Relaxed crystal structures

Ta3Ga (Pm-3n), relaxed in r2SCAN:
{"group": "Pm-3n", "cell": {"a": 5.161}, "sites": [["Ga", "2a", 0, 0, 0], ["Ta", "6c", 0.25, 0, 0.5]]}

Ta7Ga (Im-3m), relaxed in r2SCAN:
{"group": "Im-3m", "cell": {"a": 6.554}, "sites": [["Ga", "2a", 0, 0, 0], ["Ta", "6b", 0, 0.5, 0.5], ["Ta", "8c", 0.25, 0.25, 0.25]]}

TaTc6Ga (I4/mmm), relaxed in r2SCAN:
{"group": "I4/mmm", "cell": {"a": 6.22, "c": 6.061}, "sites": [["Ga", "2a", 0, 0, 0], ["Ta", "2b", 0, 0, 0.5], ["Tc", "4c", 0, 0.5, 0], ["Tc", "8f", 0.25, 0.25, 0.25]]}

TaTc6Ga (P-6m2), relaxed in r2SCAN:
{"group": "P-6m2", "cell": {"a": 5.51, "c": 4.469}, "sites": [["Ta", "1c", "1/3", "2/3", 0], ["Ga", "1f", "2/3", "1/3", 0.5], ["Tc", "3j", 0.8302, 0.1698, 0], ["Tc", "3k", 0.1622, 0.8378, 0.5]]}

Ta3Ru4Ga (Im-3m), relaxed in r2SCAN:
{"group": "Im-3m", "cell": {"a": 6.237}, "sites": [["Ga", "2a", 0, 0, 0], ["Ta", "6b", 0, 0.5, 0.5], ["Ru", "8c", 0.25, 0.25, 0.25]]}

Ta6GaSn (Pm-3), relaxed in r2SCAN:
{"group": "Pm-3", "cell": {"a": 5.232}, "sites": [["Ga", "1a", 0, 0, 0], ["Sn", "1b", 0.5, 0.5, 0.5], ["Ta", "6f", 0.2477, 0, 0.5]]}

Ta7Ga (Pm-3), relaxed in PBEsol:
{"group": "Pm-3", "cell": {"a": 5.185}, "sites": [["Ga", "1a", 0, 0, 0], ["Ta", "1b", 0.5, 0.5, 0.5], ["Ta", "6f", 0.252, 0, 0.5]]}

Ta6AuGa (Pm-3), relaxed in PBEsol:
{"group": "Pm-3", "cell": {"a": 5.156}, "sites": [["Ga", "1a", 0, 0, 0], ["Au", "1b", 0.5, 0.5, 0.5], ["Ta", "6f", 0.2504, 0, 0.5]]}

Ta3S (P4/nmm), relaxed in r2SCAN:
{"group": "P4/nmm", "origin": 2, "cell": {"a": 3.303, "c": 12.974}, "sites": [["Ta", "2c", 0.25, 0.25, 0.0651], ["Ta", "2c", 0.25, 0.25, 0.8105], ["Ta", "2c", 0.25, 0.25, 0.3206], ["S", "2c", 0.25, 0.25, 0.6014]]}

TaTc2Ga (Fm-3m), relaxed in PBEsol:
{"group": "Fm-3m", "cell": {"a": 6.188}, "sites": [["Ga", "4a", 0, 0, 0], ["Ta", "4b", 0.5, 0.5, 0.5], ["Tc", "8c", 0.25, 0.25, 0.25]]}

TaGa4 (Im-3m), relaxed in PBEsol:
{"group": "Im-3m", "cell": {"a": 5.982}, "sites": [["Ta", "2a", 0, 0, 0], ["Ga", "8c", 0.25, 0.25, 0.25]]}

Ta7Ga (P4/mmm), relaxed in r2SCAN:
{"group": "P4/mmm", "cell": {"a": 3.353, "c": 12.498}, "sites": [["Ga", "1a", 0, 0, 0], ["Ta", "2h", 0.5, 0.5, 0.1154], ["Ta", "2g", 0, 0, 0.2405], ["Ta", "2h", 0.5, 0.5, 0.3698], ["Ta", "1b", 0, 0, 0.5]]}

Hf2Ta5Ga (P4/mmm), relaxed in r2SCAN:
{"group": "P4/mmm", "cell": {"a": 3.36, "c": 13.159}, "sites": [["Ga", "1a", 0, 0, 0], ["Hf", "2h", 0.5, 0.5, 0.1249], ["Ta", "2g", 0, 0, 0.257], ["Ta", "2h", 0.5, 0.5, 0.3756], ["Ta", "1b", 0, 0, 0.5]]}
